Computed properties of BaRaPdO3 (C2/c)

BaRaPdO3 was modelled from Ra2PdO3 (Immm; itself a constructed crystal) by replacing 50% of the Ra by Ba in an ordered pattern.

The geometry is from r2SCAN (540 eV cutoff) under symmetry constraints. Values from the hybrid HSE06 and PBEsol follow a separate relaxation.

Computing times, on virtual CPUs of a shared AMD EPYC server
Method | k-points | One run
r2SCAN | 6×6×6 | 2.6 min on 1 CPU
PBEsol | 6×6×6 | 1.7 min on 1 CPU
r2SCAN+rVV10 | 6×6×6 | 1.7 min on 1 CPU
HISS | 3×3×3 | 88 s on 2 CPUs
HSE06 | 3×3×3 | 89 s on 2 CPUs
One run is the wall time to compute the 12-atom cell from scratch, at fixed geometry with those k-points, plus any analysis of its bands, orbitals and charges, which differs between methods. Semilocal runs correct the energies, forces and stresses of HISS and HSE06 for a coarse k-mesh, and a single run's time leaves them out.

Spin-orbit coupling is left out of the properties listed below, though the crystal holds Ra. The HSE06 k-mesh is coarse, which can put its gap about 0.05 eV off.

The crystal is monoclinic (C2/c). Its primitive cell in POSCAR format:
BaRaPdO3
1.0
3.926 4.1299 0
3.9258 -4.1297 0
-1.963 -2.065 -6.7338
O Pd Ra Ba
6 2 2 2
Direct
0.25 0.75 0
0.75 0.25 0
0.3501 0.5 0.7002
0.8438 0 0.6877
0.1499 0 0.2998
0.6562 0.5 0.3123
0.9981 0 0.9963
0.5019 0.5 0.0037
0.1466 0.5 0.2931
0.3534 0 0.7069
0.6436 0 0.2872
0.8564 0.5 0.7128

Property | Method and value
Band gap (eV) | r2SCAN gives 0.19, HSE06 gives 1.57, PBEsol gives 0.00
Formation energy (eV/atom) | r2SCAN gives −2.114, HSE06 gives −1.966, PBEsol gives −1.970
Volume per atom (Å³) | r2SCAN gives 18.20, HSE06 gives 18.03, PBEsol gives 17.64
Bulk modulus (GPa) | PBEsol gives 96

The r2SCAN gap is so narrow that the bands may be crossed or inverted. The hybrid HISS in a DFT program disagrees on the band gap, giving 2.55 eV.

At 0 K, r2SCAN finds it unstable, with imaginary vibration at the zone centre (down to 48i cm⁻¹).